Relaxed structures from a DFT study of the aqueous cleavage of the Si-O bond of Si(OSiH3)2F-OSiH3 (a cluster model of SiO2) by NH2O⁻; 3 further explicit waters

They can include metastable forms and fragments. Learned potentials proposed many of the starting structures.

The reactants' complex (1 F, 17 H, 1 N, 7 O and 4 Si atoms, charge -1, singlet), relaxed in B3LYP-D4 in a continuum of water:
30
pbc="F F F"
F -1.102 3.11 1.884
Si -0.541 1.731 1.273
O -0.09 0.851 2.541
Si 0.722 -0.464 3.129
O 0.672 2.133 0.308
Si 2.209 2.174 -0.283
O -1.777 1.096 0.454
Si -2.626 -0.305 0.188
O 0.312 -0.996 0.094
N 0.292 -2.423 0.064
O -1.154 1.829 -2.598
O 0.463 -0.198 -2.347
O -0.086 -2.775 -2.727
H 2.046 -0.593 2.484
H 0.905 -0.22 4.579
H -0.079 -1.692 2.94
H 2.837 0.84 -0.17
H 2.99 3.157 0.504
H 2.155 2.6 -1.698
H -2.339 -1.304 1.241
H -4.06 0.069 0.256
H -2.335 -0.842 -1.154
H 1.149 -2.734 0.533
H -0.474 -2.7 0.686
H -1.484 1.974 -1.7
H -0.504 1.05 -2.501
H 0.398 -0.689 -0.885
H 1.374 0.033 -2.576
H 0.118 -1.795 -2.763
H 0.011 -2.918 -1.754

The products' complex (1 F, 17 H, 1 N, 7 O and 4 Si atoms, charge -1, singlet), relaxed in B3LYP-D4 in a continuum of water:
30
pbc="F F F"
F -1.233 -2.191 -1.507
Si -0.834 -0.986 -0.313
O -0.413 -2.167 0.786
Si -0.399 -3.81 0.765
O 0.334 -0.344 -1.311
Si 0.914 -0.753 -2.794
O -0.177 2.744 -0.078
Si 0.748 3.012 -1.415
O -0.386 0.3 0.853
N -1.04 0.336 2.118
O 0.049 2.794 2.865
O 2.289 0.424 1.448
O -2.406 -0.417 -0.322
H 0.522 -4.335 -0.274
H -1.755 -4.368 0.54
H 0.083 -4.257 2.095
H -0.124 -0.614 -3.845
H 2.027 0.176 -3.1
H 1.441 -2.14 -2.808
H 0.123 2.463 -2.647
H 0.857 4.485 -1.555
H 2.108 2.434 -1.277
H -2.048 0.332 1.93
H -0.832 -0.558 2.576
H 0.131 3.105 1.946
H -0.368 1.898 2.745
H 1.335 0.371 1.2
H 2.341 1.211 2.01
H -3.01 -0.94 -0.869
H -0.275 1.796 0.239

An intermediate (1 F, 17 H, 1 N, 7 O and 4 Si atoms, charge -1, singlet), relaxed in B3LYP-D4 in a continuum of water:
30
pbc="F F F"
F -1.098 0.607 1.229
Si 0.022 0.372 -0.201
O -0.714 1.707 -0.886
Si -1.942 2.706 -0.443
O 1.294 0.578 0.857
Si 1.393 0.772 2.486
O 1.101 0.204 -1.557
Si 1.014 0.872 -3.049
O -2.767 -1.101 2.347
N -2.517 -2.093 1.351
O -0.615 -1.147 -0.422
O 1.271 -3.187 -0.567
O 3.323 -1.258 -0.998
H -3.219 1.973 -0.261
H -1.627 3.461 0.794
H -2.115 3.677 -1.553
H 0.777 2.044 2.937
H 2.84 0.813 2.817
H 0.78 -0.36 3.224
H 2.063 0.223 -3.879
H -0.301 0.638 -3.702
H 1.283 2.333 -3.042
H 0.566 -2.5 -0.533
H -3.426 -2.315 0.933
H -2.22 -2.934 1.855
H -1.307 -1.466 0.223
H -2.188 -0.358 2.064
H 2.085 -2.655 -0.69
H 2.553 -0.661 -1.175
H 3.69 -0.944 -0.158

An intermediate (1 F, 17 H, 1 N, 7 O and 4 Si atoms, charge -1, singlet), relaxed in B3LYP-D4 in a continuum of water:
30
pbc="F F F"
F -0.452 -2.455 -0.421
Si -0.173 -0.77 -0.259
O -0.769 -0.743 1.413
Si -2.324 -0.73 1.912
O -1.815 -0.47 -0.849
Si -2.435 0.844 -1.571
O 0.199 0.95 -0.293
Si 0.391 2.072 0.867
O 0.41 -0.883 -2.051
N 1.189 0.168 -2.523
O 1.476 -1.103 0.314
O 0.98 -0.998 3.462
O 3.566 -0.414 -1.139
H -3.113 -1.893 1.425
H -2.289 -0.82 3.4
H -3.067 0.512 1.578
H -1.669 1.264 -2.778
H -2.544 2.035 -0.684
H -3.817 0.514 -2.019
H 0.744 3.356 0.201
H 1.487 1.736 1.814
H -0.841 2.305 1.665
H 1.034 0.289 -3.532
H 0.922 1.028 -2.005
H 1.572 -2.042 0.522
H 2.2 -0.011 -2.327
H 1.871 -0.905 3.094
H 0.384 -0.902 2.675
H 4.06 -1.217 -1.359
H 2.823 -0.717 -0.532

An intermediate (1 F, 17 H, 1 N, 7 O and 4 Si atoms, charge -1, singlet), relaxed in B3LYP-D4 in a continuum of water:
30
pbc="F F F"
F -0.898 1.917 1.691
Si -0.33 0.525 0.77
O -0.281 -0.375 2.175
Si -0.509 -0.012 3.763
O 1.051 1.365 0.356
Si 1.642 2.85 0.743
O -1.698 0.607 -0.173
Si -2.99 1.622 -0.234
O 0.156 -0.875 -0.205
N 1.407 -1.479 0.102
O 0.428 -2.993 -3.905
O -0.09 -0.543 -2.841
O 1.755 -3.738 -1.501
H -0.224 -1.25 4.529
H 0.418 1.051 4.223
H -1.906 0.402 4.039
H 2.959 2.975 0.07
H 1.843 3.001 2.205
H 0.759 3.937 0.255
H -3.784 1.581 1.019
H -2.578 3.021 -0.508
H -3.848 1.156 -1.351
H 2.118 -0.742 0.033
H 1.37 -1.737 1.095
H 1.051 -2.865 -4.636
H 0.217 -2.078 -3.585
H -0.012 -0.661 -1.852
H -0.993 -0.222 -2.982
H 1.644 -2.92 -0.941
H 1.322 -3.518 -2.353

An intermediate (1 F, 17 H, 1 N, 7 O and 4 Si atoms, charge -1, singlet), relaxed in B3LYP-D4 in a continuum of water:
30
pbc="F F F"
F -2.125 1.153 -0.097
Si -0.732 0.181 -0.123
O -0.303 0.405 1.524
Si -0.88 -0.164 2.931
O -1.725 -1.225 0.179
Si -1.331 -2.797 0.003
O 0.237 1.586 -0.611
Si 1.284 2.427 0.319
O 0.688 -0.917 -0.399
N 1.251 -0.948 -1.703
O 2.545 -1.373 1.475
O -1.081 -0.061 -2.042
O -0.832 2.551 -2.866
H -0.168 0.537 4.033
H -2.337 0.092 3.096
H -0.655 -1.623 3.109
H -2.567 -3.584 0.276
H -0.891 -3.149 -1.375
H -0.297 -3.284 0.953
H 2.358 1.587 0.91
H 1.941 3.42 -0.577
H 0.629 3.194 1.411
H 1.588 -1.904 -1.842
H -0.383 2.403 -1.993
H 2.818 -0.501 1.797
H 2.076 -0.339 -1.698
H -1.177 0.807 -2.503
H 1.831 -1.173 0.813
H -1.586 3.127 -2.67
H -0.174 -0.428 -2.333

A reactant or product on its own (1 F, 8 H, 1 N, 3 O and 3 Si atoms, singlet), relaxed in B3LYP-D4 in a continuum of water:
16
pbc="F F F"
N 1.365 -2.175 0.392
O 0.005 -1.708 0.611
Si -0.4 -0.547 -0.478
F -0.46 -1.222 -1.934
O -1.871 -0.044 -0.107
Si -2.947 1.105 0.404
O 0.665 0.653 -0.539
Si 2.251 1.119 -0.409
H 1.804 -2.093 1.314
H 1.258 -3.179 0.217
H -3.583 0.622 1.65
H -2.225 2.374 0.652
H -3.964 1.289 -0.654
H 2.757 0.785 0.941
H 3.058 0.438 -1.445
H 2.284 2.584 -0.616
